Relaxed structures from a DFT study of the surface groups on hydroxylated α-Al2O3(1-102), with 4.1 terminal OH and 4.1 bridging OH per nm²

They can include metastable forms, forms that only their symmetry keeps from distorting, and reference structures, such as a clean host or a free molecule. Many lattices were held, and may come from another functional. Learned potentials proposed many of the starting structures, and made any amorphous part.

A slab (60 Al, 20 H and 100 O atoms), relaxed in r2SCAN+rVV10 with the first 65 atoms held:
180
Lattice="10.7983 0 0 0.6738 11.2722 0 0 0 23" pbc="T T F"
H 9.309 0.597 4.75
H 5.128 2.852 4.752
H 0.938 5.106 4.75
H 7.551 7.364 4.751
H 3.372 9.616 4.752
O 9.184 0.006 5.493
O 5 2.26 5.494
O 0.815 4.515 5.493
O 7.429 6.771 5.494
O 3.245 9.024 5.494
H 6.199 1.309 6.113
H 2.016 3.564 6.112
H 8.631 5.818 6.113
H 4.444 8.073 6.112
H 11.059 10.328 6.113
O 6.59 0.655 6.777
O 2.405 2.909 6.776
O 9.019 5.164 6.777
O 4.834 7.418 6.777
O 0.65 9.673 6.776
O 1.938 0.255 6.866
O 8.552 2.51 6.866
O 4.368 4.764 6.866
O 10.981 7.018 6.866
O 6.796 9.273 6.866
Al 8.48 0.653 7.004
Al 4.296 2.907 7.005
Al 10.91 5.162 7.005
Al 6.725 7.416 7.005
Al 2.541 9.671 7.005
Al 1.013 1.689 7.325
Al 7.627 3.944 7.325
Al 3.443 6.198 7.325
Al 10.056 8.452 7.325
Al 5.872 10.707 7.326
O 4.387 1.123 7.817
O 0.202 3.378 7.817
O 6.816 5.633 7.817
O 2.631 7.887 7.817
O 9.245 10.141 7.817
O 10.252 0.896 7.863
O 6.068 3.151 7.864
O 1.883 5.405 7.864
O 8.497 7.659 7.864
O 4.312 9.914 7.864
Al 2.867 0.288 8.557
Al 6.195 1.466 8.627
Al 9.481 2.543 8.557
Al 2.01 3.721 8.627
Al 5.297 4.797 8.557
Al 8.624 5.975 8.628
Al 1.112 7.052 8.557
Al 4.439 8.23 8.627
Al 7.726 9.306 8.557
Al 11.053 10.484 8.627
O 7.992 1.322 8.97
O 1.819 1.793 8.985
O 3.807 3.576 8.97
O 8.433 4.047 8.985
O 10.421 5.831 8.97
O 4.249 6.301 8.985
O 6.236 8.085 8.97
O 10.862 8.556 8.985
O 2.051 10.34 8.97
O 6.678 10.811 8.986
O 5.492 1.721 10.307
O 10.095 2.154 10.286
O 1.307 3.975 10.307
O 5.91 4.408 10.286
O 7.921 6.23 10.307
O 1.726 6.662 10.286
O 3.736 8.484 10.307
O 8.34 8.917 10.286
O 10.35 10.739 10.307
O 4.155 11.171 10.286
Al 8.588 0.925 10.651
Al 1.107 2.06 10.68
Al 4.403 3.179 10.651
Al 7.72 4.314 10.68
Al 11.017 5.434 10.651
Al 3.535 6.569 10.68
Al 6.832 7.688 10.651
Al 10.149 8.823 10.68
Al 2.648 9.943 10.651
Al 5.965 11.078 10.68
O 7.096 0.094 11.378
O 1.232 0.347 11.359
O 2.912 2.348 11.378
O 7.845 2.601 11.359
O 9.525 4.603 11.378
O 3.661 4.856 11.359
O 5.341 6.857 11.378
O 10.274 7.11 11.359
O 1.156 9.112 11.378
O 6.09 9.365 11.358
Al 3.038 0.634 12.056
Al 6.354 1.77 12.087
Al 9.651 2.889 12.056
Al 2.169 4.025 12.087
Al 5.466 5.143 12.056
Al 8.783 6.279 12.086
Al 1.282 7.398 12.057
Al 4.598 8.534 12.086
Al 7.896 9.652 12.056
Al 11.212 10.788 12.086
O 9.45 0.974 12.43
O 5.265 3.229 12.43
O 1.08 5.483 12.43
O 7.694 7.738 12.43
O 3.509 9.992 12.43
O 4.847 0.542 12.451
O 0.662 2.796 12.451
O 7.276 5.051 12.451
O 3.091 7.305 12.451
O 9.705 9.56 12.451
O 2.323 0.903 13.748
O 8.937 3.158 13.749
O 4.752 5.412 13.749
O 0.568 7.667 13.748
O 7.181 9.921 13.748
O 6.95 1.378 13.77
O 2.765 3.632 13.769
O 9.378 5.887 13.769
O 5.194 8.141 13.769
O 1.01 10.395 13.769
Al 8.748 1.231 14.111
Al 4.563 3.485 14.111
Al 0.377 5.74 14.111
Al 6.991 7.994 14.11
Al 2.807 10.249 14.111
Al 5.461 0.153 14.182
Al 1.277 2.407 14.182
Al 7.89 4.662 14.181
Al 3.706 6.916 14.181
Al 10.32 9.171 14.182
O 10.555 1.574 14.918
O 4.691 1.8 14.873
O 6.37 3.828 14.918
O 0.506 4.054 14.873
O 2.185 6.082 14.918
O 7.12 6.309 14.873
O 8.799 8.337 14.918
O 2.935 8.563 14.873
O 4.615 10.591 14.918
O 9.549 10.817 14.873
Al 3.131 1.007 15.406
Al 9.744 3.261 15.406
Al 5.559 5.516 15.406
Al 1.375 7.77 15.406
Al 7.989 10.024 15.406
Al 6.462 2.044 15.727
Al 2.277 4.298 15.727
Al 8.891 6.553 15.727
Al 4.707 8.807 15.727
Al 11.321 11.061 15.727
O 6.391 0.187 15.869
O 2.206 2.441 15.869
O 8.819 4.696 15.869
O 4.635 6.95 15.869
O 11.249 9.204 15.869
O 8.353 2.041 15.955
O 4.168 4.296 15.955
O 10.782 6.55 15.955
O 6.597 8.804 15.955
O 2.413 11.059 15.955
H 8.745 1.386 16.621
H 4.56 3.64 16.621
H 0.375 5.895 16.621
H 6.989 8.149 16.621
H 2.805 10.404 16.621
O 9.944 0.439 17.239
O 5.759 2.693 17.239
O 1.574 4.948 17.239
O 8.188 7.202 17.239
O 4.004 9.457 17.239
H 5.627 2.1 17.979
H 1.442 4.354 17.979
H 8.056 6.609 17.979
H 3.872 8.864 17.979
H 10.488 11.117 17.98

A slab (60 Al, 20 H and 100 O atoms), relaxed in rev-vdW-DF2 with the first 65 atoms held:
180
Lattice="10.7983 0 0 0.6738 11.2722 0 0 0 23" pbc="T T F"
H 9.309 0.597 4.75
H 5.128 2.852 4.752
H 0.938 5.106 4.75
H 7.551 7.364 4.751
H 3.372 9.616 4.752
O 9.184 0.006 5.493
O 5 2.26 5.494
O 0.815 4.515 5.493
O 7.429 6.771 5.494
O 3.245 9.024 5.494
H 6.199 1.309 6.113
H 2.016 3.564 6.112
H 8.631 5.818 6.113
H 4.444 8.073 6.112
H 11.059 10.328 6.113
O 6.59 0.655 6.777
O 2.405 2.909 6.776
O 9.019 5.164 6.777
O 4.834 7.418 6.777
O 0.65 9.673 6.776
O 1.938 0.255 6.866
O 8.552 2.51 6.866
O 4.368 4.764 6.866
O 10.981 7.018 6.866
O 6.796 9.273 6.866
Al 8.48 0.653 7.004
Al 4.296 2.907 7.005
Al 10.91 5.162 7.005
Al 6.725 7.416 7.005
Al 2.541 9.671 7.005
Al 1.013 1.689 7.325
Al 7.627 3.944 7.325
Al 3.443 6.198 7.325
Al 10.056 8.452 7.325
Al 5.872 10.707 7.326
O 4.387 1.123 7.817
O 0.202 3.378 7.817
O 6.816 5.633 7.817
O 2.631 7.887 7.817
O 9.245 10.141 7.817
O 10.252 0.896 7.863
O 6.068 3.151 7.864
O 1.883 5.405 7.864
O 8.497 7.659 7.864
O 4.312 9.914 7.864
Al 2.867 0.288 8.557
Al 6.195 1.466 8.627
Al 9.481 2.543 8.557
Al 2.01 3.721 8.627
Al 5.297 4.797 8.557
Al 8.624 5.975 8.628
Al 1.112 7.052 8.557
Al 4.439 8.23 8.627
Al 7.726 9.306 8.557
Al 11.053 10.484 8.627
O 7.992 1.322 8.97
O 1.819 1.793 8.985
O 3.807 3.576 8.97
O 8.433 4.047 8.985
O 10.421 5.831 8.97
O 4.249 6.301 8.985
O 6.236 8.085 8.97
O 10.862 8.556 8.985
O 2.051 10.34 8.97
O 6.678 10.811 8.986
O 5.492 1.716 10.327
O 10.091 2.149 10.307
O 1.307 3.97 10.327
O 5.906 4.404 10.307
O 7.921 6.225 10.327
O 1.722 6.658 10.307
O 3.736 8.479 10.327
O 8.335 8.913 10.307
O 10.35 10.733 10.327
O 4.151 11.167 10.307
Al 8.586 0.923 10.668
Al 1.105 2.057 10.697
Al 4.402 3.177 10.668
Al 7.719 4.312 10.697
Al 11.015 5.432 10.668
Al 3.534 6.566 10.697
Al 6.831 7.686 10.667
Al 10.148 8.82 10.697
Al 2.646 9.941 10.668
Al 5.963 11.075 10.697
O 7.095 0.09 11.412
O 1.23 0.344 11.395
O 2.91 2.344 11.412
O 7.844 2.599 11.395
O 9.524 4.599 11.412
O 3.659 4.853 11.395
O 5.34 6.853 11.412
O 10.273 7.107 11.395
O 1.155 9.108 11.412
O 6.088 9.362 11.395
Al 3.035 0.632 12.113
Al 6.354 1.765 12.141
Al 9.648 2.887 12.113
Al 2.17 4.02 12.141
Al 5.464 5.141 12.113
Al 8.783 6.274 12.141
Al 1.279 7.396 12.113
Al 4.599 8.529 12.141
Al 7.893 9.65 12.113
Al 11.212 10.783 12.141
O 4.846 0.54 12.504
O 9.449 0.972 12.482
O 0.662 2.794 12.504
O 5.264 3.227 12.482
O 7.275 5.049 12.504
O 1.08 5.481 12.482
O 3.091 7.303 12.504
O 7.693 7.736 12.482
O 9.705 9.558 12.504
O 3.509 9.99 12.482
O 2.321 0.896 13.824
O 6.947 1.364 13.835
O 8.935 3.15 13.825
O 2.762 3.618 13.835
O 4.75 5.405 13.825
O 9.376 5.873 13.835
O 0.565 7.659 13.824
O 5.191 8.127 13.835
O 7.179 9.913 13.824
O 1.007 10.381 13.835
Al 8.745 1.221 14.178
Al 4.56 3.475 14.178
Al 0.376 5.729 14.178
Al 6.99 7.984 14.178
Al 2.805 10.238 14.178
Al 5.458 0.15 14.251
Al 1.273 2.405 14.251
Al 7.887 4.659 14.251
Al 3.702 6.913 14.251
Al 10.316 9.168 14.251
O 10.551 1.56 15.008
O 4.687 1.794 14.962
O 6.367 3.815 15.007
O 0.503 4.049 14.962
O 2.182 6.069 15.008
O 7.116 6.303 14.962
O 8.796 8.324 15.007
O 2.932 8.558 14.962
O 4.611 10.578 15.008
O 9.545 10.812 14.962
Al 3.122 0.999 15.51
Al 9.736 3.253 15.51
Al 5.552 5.508 15.51
Al 1.367 7.762 15.51
Al 7.981 10.017 15.51
Al 6.456 2.043 15.846
Al 2.272 4.297 15.846
Al 8.886 6.552 15.846
Al 4.701 8.806 15.846
Al 11.315 11.061 15.846
O 6.378 0.185 15.974
O 2.193 2.44 15.974
O 8.807 4.694 15.974
O 4.622 6.948 15.973
O 11.236 9.203 15.974
O 8.348 2.037 16.068
O 4.163 4.292 16.068
O 10.777 6.547 16.068
O 6.592 8.801 16.068
O 2.408 11.055 16.068
H 8.751 1.371 16.742
H 4.567 3.626 16.742
H 0.382 5.881 16.742
H 6.996 8.135 16.742
H 2.812 10.389 16.742
O 9.919 0.448 17.365
O 5.735 2.703 17.365
O 1.55 4.956 17.365
O 8.164 7.211 17.365
O 3.979 9.466 17.365
H 5.585 2.102 18.109
H 1.4 4.355 18.11
H 8.016 6.61 18.11
H 3.83 8.865 18.11
H 10.444 11.119 18.109

A slab (60 Al, 20 H and 100 O atoms), relaxed in PBEsol with the first 65 atoms held:
180
Lattice="10.7983 0 0 0.6738 11.2722 0 0 0 23" pbc="T T F"
H 9.309 0.597 4.75
H 5.128 2.852 4.752
H 0.938 5.106 4.75
H 7.551 7.364 4.751
H 3.372 9.616 4.752
O 9.184 0.006 5.493
O 5 2.26 5.494
O 0.815 4.515 5.493
O 7.429 6.771 5.494
O 3.245 9.024 5.494
H 6.199 1.309 6.113
H 2.016 3.564 6.112
H 8.631 5.818 6.113
H 4.444 8.073 6.112
H 11.059 10.328 6.113
O 6.59 0.655 6.777
O 2.405 2.909 6.776
O 9.019 5.164 6.777
O 4.834 7.418 6.777
O 0.65 9.673 6.776
O 1.938 0.255 6.866
O 8.552 2.51 6.866
O 4.368 4.764 6.866
O 10.981 7.018 6.866
O 6.796 9.273 6.866
Al 8.48 0.653 7.004
Al 4.296 2.907 7.005
Al 10.91 5.162 7.005
Al 6.725 7.416 7.005
Al 2.541 9.671 7.005
Al 1.013 1.689 7.325
Al 7.627 3.944 7.325
Al 3.443 6.198 7.325
Al 10.056 8.452 7.325
Al 5.872 10.707 7.326
O 4.387 1.123 7.817
O 0.202 3.378 7.817
O 6.816 5.633 7.817
O 2.631 7.887 7.817
O 9.245 10.141 7.817
O 10.252 0.896 7.863
O 6.068 3.151 7.864
O 1.883 5.405 7.864
O 8.497 7.659 7.864
O 4.312 9.914 7.864
Al 2.867 0.288 8.557
Al 6.195 1.466 8.627
Al 9.481 2.543 8.557
Al 2.01 3.721 8.627
Al 5.297 4.797 8.557
Al 8.624 5.975 8.628
Al 1.112 7.052 8.557
Al 4.439 8.23 8.627
Al 7.726 9.306 8.557
Al 11.053 10.484 8.627
O 7.992 1.322 8.97
O 1.819 1.793 8.985
O 3.807 3.576 8.97
O 8.433 4.047 8.985
O 10.421 5.831 8.97
O 4.249 6.301 8.985
O 6.236 8.085 8.97
O 10.862 8.556 8.985
O 2.051 10.34 8.97
O 6.678 10.811 8.986
O 5.491 1.717 10.32
O 10.091 2.15 10.3
O 1.306 3.971 10.32
O 5.906 4.405 10.3
O 7.92 6.226 10.32
O 1.721 6.659 10.3
O 3.735 8.48 10.32
O 8.335 8.914 10.299
O 10.349 10.734 10.32
O 4.151 11.168 10.299
Al 8.586 0.924 10.662
Al 1.105 2.058 10.691
Al 4.401 3.178 10.662
Al 7.718 4.313 10.691
Al 11.015 5.432 10.662
Al 3.534 6.567 10.691
Al 6.83 7.687 10.662
Al 10.147 8.822 10.691
Al 2.646 9.941 10.662
Al 5.963 11.076 10.691
O 7.093 0.092 11.4
O 1.23 0.344 11.38
O 2.909 2.347 11.4
O 7.844 2.598 11.38
O 9.522 4.601 11.4
O 3.659 4.853 11.38
O 5.338 6.855 11.4
O 10.273 7.107 11.38
O 1.153 9.11 11.4
O 6.089 9.361 11.38
Al 3.035 0.632 12.088
Al 6.352 1.767 12.119
Al 9.648 2.886 12.088
Al 2.167 4.021 12.119
Al 5.464 5.14 12.088
Al 8.781 6.275 12.119
Al 1.279 7.395 12.088
Al 4.597 8.53 12.118
Al 7.893 9.649 12.088
Al 11.21 10.784 12.118
O 4.847 0.54 12.48
O 9.446 0.973 12.46
O 0.662 2.795 12.48
O 5.262 3.228 12.46
O 7.276 5.049 12.48
O 1.077 5.482 12.46
O 3.091 7.304 12.48
O 7.691 7.736 12.46
O 9.705 9.558 12.48
O 3.506 9.991 12.46
O 2.318 0.897 13.79
O 6.944 1.371 13.814
O 8.932 3.151 13.79
O 2.759 3.625 13.814
O 4.747 5.406 13.79
O 9.373 5.88 13.814
O 0.563 7.66 13.79
O 5.188 8.134 13.814
O 7.176 9.915 13.79
O 1.004 10.388 13.814
Al 5.455 0.149 14.221
Al 8.745 1.222 14.155
Al 1.271 2.403 14.221
Al 4.561 3.476 14.154
Al 7.884 4.658 14.221
Al 0.376 5.731 14.154
Al 3.7 6.912 14.221
Al 6.99 7.985 14.154
Al 10.314 9.167 14.221
Al 2.805 10.24 14.154
O 4.685 1.79 14.921
O 0.5 4.044 14.922
O 7.114 6.299 14.921
O 2.93 8.553 14.922
O 9.543 10.808 14.921
O 10.553 1.562 14.965
O 6.368 3.816 14.965
O 2.184 6.071 14.965
O 8.798 8.325 14.965
O 4.613 10.58 14.965
Al 3.119 0.998 15.461
Al 9.732 3.253 15.462
Al 5.548 5.507 15.461
Al 1.363 7.762 15.462
Al 7.977 10.016 15.461
Al 6.471 2.037 15.778
Al 2.287 4.291 15.778
Al 8.901 6.546 15.778
Al 4.716 8.8 15.778
Al 11.33 11.055 15.778
O 6.378 0.183 15.932
O 2.193 2.437 15.932
O 8.807 4.692 15.932
O 4.622 6.946 15.932
O 11.236 9.201 15.932
O 8.359 2.027 16.022
O 4.175 4.282 16.022
O 10.789 6.536 16.022
O 6.604 8.791 16.022
O 2.419 11.045 16.022
H 8.808 1.34 16.683
H 4.623 3.594 16.683
H 0.438 5.849 16.683
H 7.052 8.103 16.683
H 2.868 10.358 16.683
O 9.909 0.465 17.28
O 5.725 2.719 17.281
O 1.541 4.974 17.281
O 8.154 7.228 17.28
O 3.969 9.482 17.28
H 5.523 2.109 18.005
H 1.338 4.363 18.005
H 7.951 6.618 18.005
H 3.767 8.872 18.005
H 10.381 11.126 18.005
